Relaxed structures from a DFT study of the step MoF6 → MoF5* + F* on bare Ru(0001)

They can include metastable forms, forms that only their symmetry keeps from distorting, and reference structures, such as a clean host or a free molecule. Many lattices were held, and may come from another functional. Learned potentials proposed many of the starting structures, and made any amorphous part.

A slab (6 F, 1 Mo and 64 Ru atoms), relaxed in r2SCAN+rVV10 with the first 32 atoms held:
71
Lattice="10.788 0 0 -5.394 9.3427 0 0 0 20" pbc="T T F"
Ru 0 1.557 4.75
Ru 2.697 1.557 4.75
Ru 5.394 1.557 4.75
Ru 8.091 1.557 4.75
Ru -1.348 3.893 4.75
Ru 1.348 3.893 4.75
Ru 4.045 3.893 4.75
Ru 6.743 3.893 4.75
Ru -2.697 6.228 4.75
Ru 0 6.228 4.75
Ru 2.697 6.228 4.75
Ru 5.394 6.228 4.75
Ru -4.045 8.564 4.75
Ru -1.348 8.564 4.75
Ru 1.348 8.564 4.75
Ru 4.045 8.564 4.75
Ru 1.348 0.779 6.876
Ru 4.045 0.779 6.876
Ru 6.743 0.779 6.876
Ru 9.44 0.779 6.876
Ru 0 3.114 6.876
Ru 2.697 3.114 6.876
Ru 5.394 3.114 6.876
Ru 8.091 3.114 6.876
Ru -1.348 5.45 6.876
Ru 1.348 5.45 6.876
Ru 4.045 5.45 6.876
Ru 6.743 5.45 6.876
Ru -2.697 7.786 6.876
Ru 0 7.786 6.876
Ru 2.697 7.786 6.876
Ru 5.394 7.786 6.876
Ru 2.709 6.23 8.948
Ru 0.003 1.546 9.016
Ru 8.098 1.548 9.007
Ru 2.71 1.564 9.011
Ru 5.399 1.554 9.014
Ru -1.342 3.887 9.014
Ru 1.358 3.879 8.981
Ru 4.042 3.884 9.004
Ru 6.746 3.888 9.004
Ru -2.699 6.225 9.019
Ru 0 6.23 8.98
Ru 5.409 6.222 9.012
Ru -4.044 8.558 9.003
Ru -1.328 8.561 9.009
Ru 1.344 8.553 9.004
Ru 4.054 8.564 9.011
Ru 1.369 0.744 11.048
Ru 6.759 0.791 11.049
Ru 9.425 0.762 11.038
Ru 5.412 3.12 11.048
Ru 8.056 3.085 11.042
Ru 6.727 5.433 11.04
Ru 4.067 5.472 11.034
Ru -2.71 7.813 11.042
Ru 2.727 7.792 11.035
Ru 5.372 7.765 11.048
Ru 4.038 0.768 11.052
Ru -0.035 3.067 11.063
Ru 2.718 3.157 11.097
Ru -1.399 5.432 11.063
Ru 1.383 5.469 11.095
Ru 0.044 7.779 11.098
F 2.678 0.004 12.688
F 0.067 3.333 13.23
F 2.421 3.76 13.163
F -1.12 5.405 13.232
F 0.434 7.222 13.161
Mo 0.845 5.155 13.252
F 2.051 5.853 14.458

A slab (6 F, 1 Mo and 64 Ru atoms), relaxed in rev-vdW-DF2 with the first 32 atoms held:
71
Lattice="10.788 0 0 -5.394 9.3427 0 0 0 20" pbc="T T F"
Ru 0 1.557 4.75
Ru 2.697 1.557 4.75
Ru 5.394 1.557 4.75
Ru 8.091 1.557 4.75
Ru -1.348 3.893 4.75
Ru 1.348 3.893 4.75
Ru 4.045 3.893 4.75
Ru 6.743 3.893 4.75
Ru -2.697 6.228 4.75
Ru 0 6.228 4.75
Ru 2.697 6.228 4.75
Ru 5.394 6.228 4.75
Ru -4.045 8.564 4.75
Ru -1.348 8.564 4.75
Ru 1.348 8.564 4.75
Ru 4.045 8.564 4.75
Ru 1.348 0.779 6.876
Ru 4.045 0.779 6.876
Ru 6.743 0.779 6.876
Ru 9.44 0.779 6.876
Ru 0 3.114 6.876
Ru 2.697 3.114 6.876
Ru 5.394 3.114 6.876
Ru 8.091 3.114 6.876
Ru -1.348 5.45 6.876
Ru 1.348 5.45 6.876
Ru 4.045 5.45 6.876
Ru 6.743 5.45 6.876
Ru -2.697 7.786 6.876
Ru 0 7.786 6.876
Ru 2.697 7.786 6.876
Ru 5.394 7.786 6.876
Ru 0.003 1.547 9.023
Ru 8.096 1.55 9.011
Ru 2.708 1.563 9.017
Ru 5.397 1.554 9.019
Ru -1.343 3.888 9.023
Ru 1.356 3.88 8.989
Ru 4.041 3.884 9.009
Ru 6.746 3.888 9.009
Ru -2.699 6.226 9.026
Ru -0.002 6.23 8.989
Ru 2.708 6.23 8.955
Ru 5.406 6.222 9.016
Ru -4.044 8.559 9.009
Ru -1.33 8.561 9.015
Ru 1.344 8.554 9.009
Ru 4.052 8.564 9.015
Ru 4.063 5.473 11.048
Ru 2.726 7.791 11.049
Ru 1.363 0.746 11.064
Ru 4.042 0.772 11.067
Ru 6.755 0.79 11.064
Ru 9.424 0.764 11.054
Ru -0.035 3.068 11.079
Ru 5.41 3.12 11.063
Ru 8.055 3.086 11.057
Ru 2.717 3.155 11.113
Ru -1.4 5.434 11.08
Ru 6.726 5.435 11.055
Ru 1.381 5.467 11.106
Ru -2.712 7.808 11.058
Ru 0.042 7.78 11.114
Ru 5.37 7.766 11.063
F 2.675 0.006 12.713
F 2.425 3.753 13.184
F 0.425 7.228 13.183
F 0.057 3.312 13.261
Mo 0.831 5.146 13.283
F -1.144 5.4 13.262
F 2.035 5.845 14.504

A slab (6 F, 1 Mo and 64 Ru atoms), relaxed in PBEsol with the first 32 atoms held:
71
Lattice="10.788 0 0 -5.394 9.3427 0 0 0 20" pbc="T T F"
Ru 0 1.557 4.75
Ru 2.697 1.557 4.75
Ru 5.394 1.557 4.75
Ru 8.091 1.557 4.75
Ru -1.348 3.893 4.75
Ru 1.348 3.893 4.75
Ru 4.045 3.893 4.75
Ru 6.743 3.893 4.75
Ru -2.697 6.228 4.75
Ru 0 6.228 4.75
Ru 2.697 6.228 4.75
Ru 5.394 6.228 4.75
Ru -4.045 8.564 4.75
Ru -1.348 8.564 4.75
Ru 1.348 8.564 4.75
Ru 4.045 8.564 4.75
Ru 1.348 0.779 6.876
Ru 4.045 0.779 6.876
Ru 6.743 0.779 6.876
Ru 9.44 0.779 6.876
Ru 0 3.114 6.876
Ru 2.697 3.114 6.876
Ru 5.394 3.114 6.876
Ru 8.091 3.114 6.876
Ru -1.348 5.45 6.876
Ru 1.348 5.45 6.876
Ru 4.045 5.45 6.876
Ru 6.743 5.45 6.876
Ru -2.697 7.786 6.876
Ru 0 7.786 6.876
Ru 2.697 7.786 6.876
Ru 5.394 7.786 6.876
Ru 2.712 6.232 8.93
Ru 0.004 1.547 8.999
Ru 8.097 1.548 8.984
Ru 2.71 1.566 8.991
Ru 5.397 1.552 8.996
Ru -1.344 3.887 8.998
Ru 1.357 3.877 8.966
Ru 4.042 3.883 8.985
Ru 6.745 3.888 8.983
Ru -2.698 6.225 9.002
Ru -0.003 6.232 8.966
Ru 5.409 6.222 8.989
Ru -4.045 8.559 8.981
Ru -1.327 8.56 8.991
Ru 1.343 8.554 8.986
Ru 4.053 8.565 8.988
Ru 1.371 0.741 11.011
Ru 4.035 0.767 11.017
Ru 6.758 0.79 11.013
Ru 9.421 0.763 11.002
Ru -0.04 3.066 11.035
Ru 5.413 3.122 11.012
Ru 8.05 3.083 11.004
Ru -1.403 5.43 11.037
Ru 6.725 5.432 11.003
Ru 1.386 5.47 11.035
Ru 4.065 5.474 10.996
Ru -2.713 7.818 11.006
Ru 2.728 7.79 10.998
Ru 5.367 7.766 11.009
Ru 2.716 3.159 11.065
Ru 0.045 7.776 11.068
F 2.669 0.002 12.64
F 2.383 3.75 13.109
F 0.403 7.194 13.108
F 0.031 3.306 13.186
Mo 0.795 5.125 13.194
F -1.163 5.382 13.188
F 1.954 5.798 14.453
